Relaxed structures from a DFT study of these cases:
- rutile TiO2 with 1 Al for Ti and 1 Cl for O in 8 formula units; lowest arrangement found, stress-free
- anatase TiO2 with 1 Al for Ti and 1 Cl for O in 8 formula units; lowest arrangement found, stress-free
- α-PbO2-type TiO2 with 1 Al for Ti and 1 Cl for O in 8 formula units; lowest arrangement found, stress-free
- brookite TiO2 with 1 Al for Ti and 1 Cl for O in 8 formula units; lowest arrangement found, stress-free

They can include metastable forms, forms that only their symmetry keeps from distorting, and reference structures, such as a clean host or a free molecule. Many lattices were held, and may come from another functional. Learned potentials proposed many of the starting structures, and made any amorphous part.

A crystal, started in the rutile structure (AlTi7O15Cl), loosely relaxed in PBEsol with the lattice free:
{"group": "C2", "cell": {"a": 13.453, "b": 6.748, "c": 6.4, "beta": 118.38}, "sites": [["Al", "2b", 0, 0.1774, 0.5], ["Cl", "2b", 0, 0.8449, 0.5], ["O", "2a", 0, 0.3215, 0], ["O", "2a", 0, 0.934, 0], ["O", "2b", 0, 0.4444, 0.5], ["O", "4c", 0.1242, 0.1472, 0.4314], ["O", "4c", 0.1243, 0.1481, 0.8175], ["O", "4c", 0.1257, 0.6175, 0.3203], ["O", "4c", 0.126, 0.6175, 0.9323], ["O", "4c", 0.2384, 0.9307, 0.2387], ["O", "4c", 0.2469, 0.8163, 0.746], ["Ti", "2a", 0, 0.6507, 0], ["Ti", "4c", 0.1204, 0.1411, 0.1132], ["Ti", "4c", 0.1397, 0.5874, 0.6451], ["Ti", "4c", 0.2456, 0.1001, 0.7364]]}

A crystal, started in the rutile structure (AlTi7O15Cl), loosely relaxed in PBEsol with the lattice free:
{"group": "Cm", "cell": {"a": 9.297, "b": 11.835, "c": 6.396, "beta": 133.44}, "sites": [["Al", "2a", 0.1683, 0.5, 0.5464], ["Cl", "2a", 0.3358, 0, 0.2174], ["O", "2a", 0.3124, 0.5, 0.1915], ["O", "2a", 0.425, 0, 0.8032], ["O", "2a", 0.4352, 0.5, 0.8137], ["O", "4b", 0.1081, 0.1261, 0.2925], ["O", "4b", 0.1089, 0.1257, 0.6817], ["O", "4b", 0.1381, 0.3756, 0.3239], ["O", "4b", 0.139, 0.3757, 0.7109], ["O", "4b", 0.3073, 0.2469, 0.1853], ["O", "4b", 0.4218, 0.2384, 0.8001], ["Ti", "2a", 0.1419, 0, 0.5233], ["Ti", "4b", 0.0782, 0.1397, 0.9553], ["Ti", "4b", 0.0907, 0.2545, 0.4638], ["Ti", "4b", 0.132, 0.3796, 0.0062]]}

A crystal, started in the rutile structure (AlTi7O15Cl), loosely relaxed in PBEsol with the lattice free:
{"group": "Cm", "cell": {"a": 13.664, "b": 6.389, "c": 6.82, "beta": 119.84}, "sites": [["Al", "2a", 0.1187, 0, 0.6167], ["Cl", "2a", 0.4942, 0, 0.7801], ["O", "2a", 0.2324, 0, 0.9249], ["O", "2a", 0.241, 0.5, 0.0492], ["O", "2a", 0.2456, 0, 0.5578], ["O", "2a", 0.2576, 0.5, 0.4537], ["O", "2a", 0.4958, 0, 0.1712], ["O", "2a", 0.4996, 0.5, 0.6884], ["O", "2a", 0.5, 0.5, 0.3066], ["O", "4b", 0.1216, 0.3035, 0.6037], ["O", "4b", 0.1231, 0.1951, 0.1386], ["O", "4b", 0.3698, 0.3061, 0.8857], ["O", "4b", 0.3706, 0.1946, 0.354], ["Ti", "2a", 0.0015, 0.5, 0.4444], ["Ti", "2a", 0.1415, 0.5, 0.1651], ["Ti", "2a", 0.2439, 0.5, 0.7789], ["Ti", "2a", 0.2497, 0, 0.2865], ["Ti", "2a", 0.3504, 0, 0.8857], ["Ti", "2a", 0.3849, 0.5, 0.4071], ["Ti", "2a", 0.4972, 0.5, 0.0322]]}

A crystal, started in the rutile structure (AlTi7O15Cl), relaxed in PBEsol with the lattice free:
{"group": "Cm", "cell": {"a": 13.644, "b": 6.384, "c": 6.841, "beta": 119.87}, "sites": [["Al", "2a", 0.3629, 0.5, 0.379], ["Cl", "2a", 0.4985, 0.5, 0.2812], ["O", "2a", 0.0012, 0.5, 0.1894], ["O", "2a", 0.2439, 0.5, 0.4336], ["O", "2a", 0.2451, 0, 0.5533], ["O", "2a", 0.2536, 0.5, 0.0615], ["O", "2a", 0.2602, 0, 0.9523], ["O", "2a", 0.4955, 0.5, 0.6658], ["O", "2a", 0.4975, 0, 0.8001], ["O", "4b", 0.1244, 0.194, 0.1023], ["O", "4b", 0.1254, 0.3052, 0.6387], ["O", "4b", 0.3718, 0.1966, 0.3822], ["O", "4b", 0.374, 0.3052, 0.8563], ["Ti", "2a", 0.1296, 0.5, 0.1493], ["Ti", "2a", 0.1433, 0, 0.6675], ["Ti", "2a", 0.2494, 0, 0.2815], ["Ti", "2a", 0.2499, 0.5, 0.7893], ["Ti", "2a", 0.3852, 0, 0.8951], ["Ti", "2a", 0.4959, 0, 0.5288], ["Ti", "2a", 0.4987, 0.5, 0.9329]]}

A crystal, started in the rutile structure (AlTi7O15Cl), relaxed in r2SCAN+rVV10 with the lattice free:
{"group": "Cm", "cell": {"a": 13.668, "b": 6.377, "c": 6.803, "beta": 119.68}, "sites": [["Al", "2a", 0.3625, 0.5, 0.3795], ["Cl", "2a", 0.498, 0.5, 0.2816], ["O", "2a", 0.0012, 0.5, 0.1917], ["O", "2a", 0.2442, 0.5, 0.4349], ["O", "2a", 0.2453, 0, 0.5536], ["O", "2a", 0.2542, 0.5, 0.0627], ["O", "2a", 0.2602, 0, 0.9543], ["O", "2a", 0.4948, 0.5, 0.6654], ["O", "2a", 0.4978, 0, 0.8004], ["O", "4b", 0.1243, 0.1943, 0.1018], ["O", "4b", 0.1255, 0.3049, 0.6391], ["O", "4b", 0.3717, 0.1973, 0.3825], ["O", "4b", 0.3739, 0.3048, 0.8558], ["Ti", "2a", 0.1298, 0.5, 0.1491], ["Ti", "2a", 0.1436, 0, 0.6682], ["Ti", "2a", 0.2497, 0, 0.279], ["Ti", "2a", 0.2497, 0.5, 0.7875], ["Ti", "2a", 0.3854, 0, 0.8947], ["Ti", "2a", 0.4956, 0, 0.5254], ["Ti", "2a", 0.4985, 0.5, 0.9331]]}

A crystal, started in the rutile structure (AlTi7O15Cl), relaxed in LDA with the lattice free:
{"group": "Cm", "cell": {"a": 13.52, "b": 6.339, "c": 6.702, "beta": 119.52}, "sites": [["Al", "2a", 0.3617, 0.5, 0.3793], ["Cl", "2a", 0.4987, 0.5, 0.2822], ["O", "2a", 0.001, 0.5, 0.1953], ["O", "2a", 0.2433, 0.5, 0.4395], ["O", "2a", 0.246, 0, 0.5557], ["O", "2a", 0.2528, 0.5, 0.0612], ["O", "2a", 0.2611, 0, 0.9598], ["O", "2a", 0.4952, 0.5, 0.6648], ["O", "2a", 0.4985, 0, 0.802], ["O", "4b", 0.1242, 0.1946, 0.1025], ["O", "4b", 0.125, 0.3044, 0.638], ["O", "4b", 0.3719, 0.1975, 0.3826], ["O", "4b", 0.374, 0.3046, 0.8564], ["Ti", "2a", 0.1292, 0.5, 0.1472], ["Ti", "2a", 0.144, 0, 0.6706], ["Ti", "2a", 0.2494, 0.5, 0.7816], ["Ti", "2a", 0.25, 0, 0.2749], ["Ti", "2a", 0.3855, 0, 0.8919], ["Ti", "2a", 0.4961, 0, 0.5198], ["Ti", "2a", 0.4987, 0.5, 0.9351]]}

A crystal, started in the columbite structure (1 Al, 1 Cl, 15 O and 7 Ti atoms), loosely relaxed in PBEsol with the lattice free:
24
Lattice="0.061 -0.0328 4.9203 4.4337 5.4448 0.0196 -4.7537 5.7096 -0.094" pbc="T T T"
Cl -1.278 7.828 0.246
O -1.327 2.198 0.358
O -1.138 4.917 0.433
O 3.354 4.878 0.422
Ti -0.191 0.968 1.12
Ti -2.501 3.854 1.242
Al 2.121 3.716 1.271
Ti 0.063 6.23 1.383
O 1.16 2.155 1.948
O -3.668 5.044 2.014
O 0.992 4.858 2.132
O 1.085 7.678 2.066
O -1.553 9.133 2.727
O 3.373 6.181 2.844
O -1.227 6.281 2.764
O -1.307 3.506 2.855
Ti -2.607 7.391 3.315
Ti 2.196 7.348 3.658
Ti -0.279 10.111 3.652
Ti -0.015 4.485 3.823
O -3.734 6.363 4.377
O 0.953 6.164 4.525
O 1.08 9.073 4.508
O 1.203 3.4 4.56

A crystal, started in the columbite structure (1 Al, 1 Cl, 15 O and 7 Ti atoms), relaxed in PBEsol with the lattice free:
24
Lattice="-0.0314 0.0003 4.9127 4.7871 5.7264 -0.0287 -4.4163 5.4195 0.0294" pbc="T T T"
Cl 3.521 5.083 0.34
O -1.172 2.144 0.386
O -0.885 4.909 0.371
O -1.052 7.636 0.525
Ti -2.037 3.74 1.126
Ti 0.132 1.13 1.295
Ti 0.291 6.515 1.306
Al 2.23 3.532 1.351
O -3.356 4.84 1.977
O 1.171 4.908 2.074
O 1.474 7.741 2.068
O 1.298 2.203 2.186
O -1.13 3.43 2.796
O 3.817 6.389 2.81
O -0.983 8.956 2.846
O -0.846 6.211 2.894
Ti 0.328 10.055 3.36
Ti 0.12 4.543 3.623
Ti 2.433 7.444 3.68
Ti -2.079 7.245 3.877
O 1.555 9.095 4.429
O 1.197 6.361 4.521
O 1.295 3.465 4.593
O -3.344 6.158 4.606

A crystal, started in the columbite structure (1 Al, 1 Cl, 15 O and 7 Ti atoms), loosely relaxed in r2SCAN+rVV10 with the lattice free:
24
Lattice="-0.0315 -0.0025 4.9165 4.7705 5.7108 -0.0323 -4.4233 5.4235 0.0264" pbc="T T T"
Cl 3.501 5.066 0.343
O -1.171 2.149 0.383
O -0.895 4.909 0.373
O -1.068 7.635 0.522
Ti -2.046 3.738 1.131
Ti 0.132 1.13 1.287
Ti 0.27 6.505 1.297
Al 2.22 3.525 1.353
O -3.359 4.847 1.983
O 1.167 4.897 2.077
O 1.456 7.734 2.059
O 1.291 2.204 2.181
O -1.138 3.423 2.802
O 3.797 6.376 2.806
O -1.002 8.945 2.841
O -0.865 6.199 2.888
Ti 0.31 10.046 3.363
Ti 0.122 4.538 3.629
Ti 2.42 7.433 3.67
Ti -2.086 7.245 3.87
O 1.528 9.076 4.43
O 1.178 6.343 4.513
O 1.283 3.449 4.606
O -3.352 6.149 4.599

A crystal, started in the columbite structure (1 Al, 1 Cl, 15 O and 7 Ti atoms), loosely relaxed in LDA with the lattice free:
24
Lattice="-0.0298 -0.0014 4.8757 4.7067 5.6183 -0.0294 -4.4109 5.3747 0.0259" pbc="T T T"
Cl 3.441 4.998 0.335
O -1.174 2.125 0.368
O -0.907 4.854 0.38
O -1.094 7.543 0.526
Ti -2.064 3.681 1.135
Ti 0.127 1.116 1.253
Ti 0.239 6.41 1.275
Al 2.192 3.472 1.358
O -3.356 4.808 1.953
O 1.424 7.649 2.025
O 1.136 4.838 2.066
O 1.267 2.161 2.184
O -1.155 3.379 2.793
O 3.735 6.281 2.772
O -1.033 8.834 2.845
O -0.88 6.13 2.865
Ti 0.285 9.938 3.352
Ti 0.11 4.493 3.62
Ti 2.391 7.338 3.62
Ti -2.086 7.165 3.833
O 1.478 8.958 4.4
O -3.371 6.063 4.537
O 1.138 6.248 4.47
O 1.254 3.396 4.578

A crystal, started in the brookite structure (1 Al, 1 Cl, 15 O and 7 Ti atoms), loosely relaxed in PBEsol with the lattice free:
24
Lattice="0.0246 0.0077 5.1716 0.1906 5.5385 0.0078 -9.2765 -0.32 -0.0433" pbc="T T T"
O -7.039 1.86 0.225
Ti -3.209 2.265 0.247
O -6.591 4.657 0.194
Ti -0.905 5.107 0.796
O -4.615 3.309 0.907
O -9.132 0.575 0.986
O -4.53 0.455 1.727
O 0.134 3.675 1.714
Ti -5.617 4.709 1.847
Ti -7.939 1.968 1.923
Cl -2.273 2.077 2.37
O -1.887 4.848 2.481
O -7.109 0.313 2.788
O -6.622 3.089 2.793
Ti -3.57 0.137 3.319
Al -0.777 3.609 3.381
O -8.988 1.778 3.591
O -4.57 4.361 3.573
O -4.483 1.711 4.161
O 0.166 4.835 4.331
Ti -8.057 0.373 4.433
Ti -5.831 3.05 4.503
O -1.906 3.43 4.882
O -2.447 0.529 4.997

A crystal, started in the brookite structure (1 Al, 1 Cl, 15 O and 7 Ti atoms), loosely relaxed in PBEsol with the lattice free:
24
Lattice="-0.0594 0.0625 5.1622 -0.1512 5.5099 0.0665 -9.2705 0.2535 0.106" pbc="T T T"
O -7.232 2.405 0.331
O -6.905 5.058 0.383
Al -3.469 2.207 0.704
Ti -1.547 5.031 0.766
O -4.731 3.583 0.973
O -9.304 1.184 1.131
O -4.471 0.885 1.623
O -0.277 3.773 1.715
Ti -5.671 4.852 1.82
Ti -8.357 2.713 1.987
O -2.587 2.278 2.405
O -2.319 5.019 2.484
O -6.866 3.591 2.844
Cl -7.062 0.849 2.895
Ti -3.468 0.699 3.28
Ti -1.388 3.357 3.389
O -9.278 2.352 3.638
O -4.835 4.801 3.617
O -4.637 2.055 4.258
O -0.355 4.836 4.354
Ti -5.911 3.328 4.477
Ti -8.193 0.773 4.927
O -2.584 0.817 5.011
O -2.334 3.497 5.049

A crystal, started in the brookite structure (1 Al, 1 Cl, 15 O and 7 Ti atoms), loosely relaxed in PBEsol with the lattice free:
24
Lattice="-0.0252 -0.0024 5.1906 0.1854 5.5383 -0.0024 -9.2958 -0.3112 0.0448" pbc="T T T"
O -7.081 2.015 0.242
O -6.605 4.779 0.275
Ti -0.777 5.196 0.735
Ti -3.631 1.775 0.86
O -9.132 0.728 1.045
O -4.71 3.312 1.041
O 0.059 3.688 1.624
O -4.608 0.524 1.736
Ti -7.898 2.067 1.922
Ti -5.797 4.728 1.924
O -2.477 1.895 2.331
O -2.009 4.751 2.417
O -7.117 0.45 2.835
Al -1.214 3.122 2.848
O -6.688 3.227 2.851
Ti -3.437 0.222 3.373
O -9.135 1.764 3.524
O -4.596 4.492 3.641
O -4.569 1.733 4.271
O 0.119 4.957 4.351
Ti -8.164 0.497 4.472
Ti -5.71 3.161 4.546
Cl -2.072 3.26 4.937
O -2.541 0.476 5.039

A crystal, started in the brookite structure (1 Al, 1 Cl, 15 O and 7 Ti atoms), loosely relaxed in PBEsol with the lattice free:
24
Lattice="-0.0564 0.109 5.1226 -0.1889 5.5502 0.1152 -9.2501 0.3177 0.0999" pbc="T T T"
O -7.269 2.547 0.379
O -7.012 5.387 0.475
Ti -1.343 5.08 0.754
O -9.177 1.164 1.1
Ti -3.617 2.701 1.07
O -4.931 3.934 1.181
O -4.509 1.08 1.676
O -0.234 3.632 1.759
Ti -8.229 2.622 2.049
Ti -6.162 5.525 2.221
O -2.349 4.869 2.429
O -2.492 2.23 2.522
O -7.172 1.076 2.973
O -7.022 3.881 3.011
Ti -3.222 0.543 3.186
Ti -1.176 3.418 3.477
O -9.24 2.329 3.721
O -4.977 5.08 3.71
Cl -4.806 2.229 4.205
O -0.257 4.847 4.316
Al -8.142 1.1 4.635
Ti -6.258 4.037 4.755
O -2.482 0.64 4.858
O -2.303 3.497 5.072

A crystal, started in the brookite structure (1 Al, 1 Cl, 15 O and 7 Ti atoms), relaxed in PBEsol with the lattice free:
24
Lattice="0.0378 -0.1012 5.1153 -0.176 5.5475 -0.1073 -9.2528 0.2957 -0.0671" pbc="T T T"
O -7.098 2.264 0.069
O -6.913 4.924 0.144
Ti -1.435 5.156 0.499
Ti -3.457 2.443 0.627
O -4.83 3.688 0.841
O -9.074 1.042 0.914
O -0.26 3.598 1.517
O -4.516 0.887 1.572
Ti -8.209 2.674 1.565
Ti -5.939 5.122 1.829
O -2.271 5.053 2.228
O -2.592 2.327 2.284
O -6.852 3.443 2.657
O -7.036 0.612 2.815
Al -1.457 3.613 3.055
Ti -3.401 0.679 3.164
O -4.804 4.799 3.39
Cl -0.14 1.81 3.597
O -4.539 1.973 4.094
O -0.248 4.633 4.076
Ti -5.786 3.307 4.293
Ti -7.822 0.431 4.478
O -2.303 3.491 4.764
O -2.454 0.688 4.89

A crystal, started in the brookite structure (1 Al, 1 Cl, 15 O and 7 Ti atoms), loosely relaxed in r2SCAN+rVV10 with the lattice free:
24
Lattice="0.0373 -0.1015 5.113 -0.1719 5.5434 -0.1076 -9.2526 0.2888 -0.0662" pbc="T T T"
O -7.087 2.248 0.079
O -6.913 4.914 0.138
Ti -1.429 5.14 0.498
Ti -3.454 2.437 0.63
O -4.824 3.69 0.839
O -9.069 1.02 0.922
O -0.259 3.581 1.517
O -4.517 0.892 1.571
Ti -8.205 2.648 1.575
Ti -5.936 5.121 1.823
O -2.269 5.04 2.229
O -2.584 2.324 2.283
O -6.854 3.451 2.658
O -7.038 0.63 2.803
Al -1.455 3.608 3.05
Ti -3.396 0.672 3.165
O -4.802 4.793 3.385
Cl -0.144 1.823 3.618
O -4.538 1.967 4.091
O -0.249 4.631 4.062
Ti -5.785 3.297 4.291
Ti -7.823 0.422 4.467
O -2.305 3.492 4.753
O -2.453 0.687 4.893

A crystal, started in the brookite structure (1 Al, 1 Cl, 15 O and 7 Ti atoms), loosely relaxed in LDA with the lattice free:
24
Lattice="0.0389 -0.093 5.0761 -0.1569 5.4845 -0.099 -9.168 0.2631 -0.0693" pbc="T T T"
O -7.033 2.227 0.067
O -6.823 4.869 0.137
Ti -1.388 5.053 0.513
Ti -3.424 2.388 0.632
O -4.779 3.642 0.849
O -8.98 0.979 0.898
O -0.246 3.534 1.509
O -4.468 0.878 1.551
Ti -8.104 2.58 1.577
Ti -5.868 5.064 1.81
O -2.231 4.992 2.222
O -2.562 2.293 2.278
O -6.789 3.42 2.649
O -6.989 0.652 2.75
Al -1.43 3.564 3.04
Ti -3.358 0.672 3.156
O -4.75 4.744 3.37
Cl -0.157 1.769 3.578
O -0.214 4.565 4.042
O -4.492 1.948 4.066
Ti -5.726 3.281 4.264
Ti -7.755 0.417 4.418
O -2.267 3.44 4.733
O -2.425 0.666 4.858
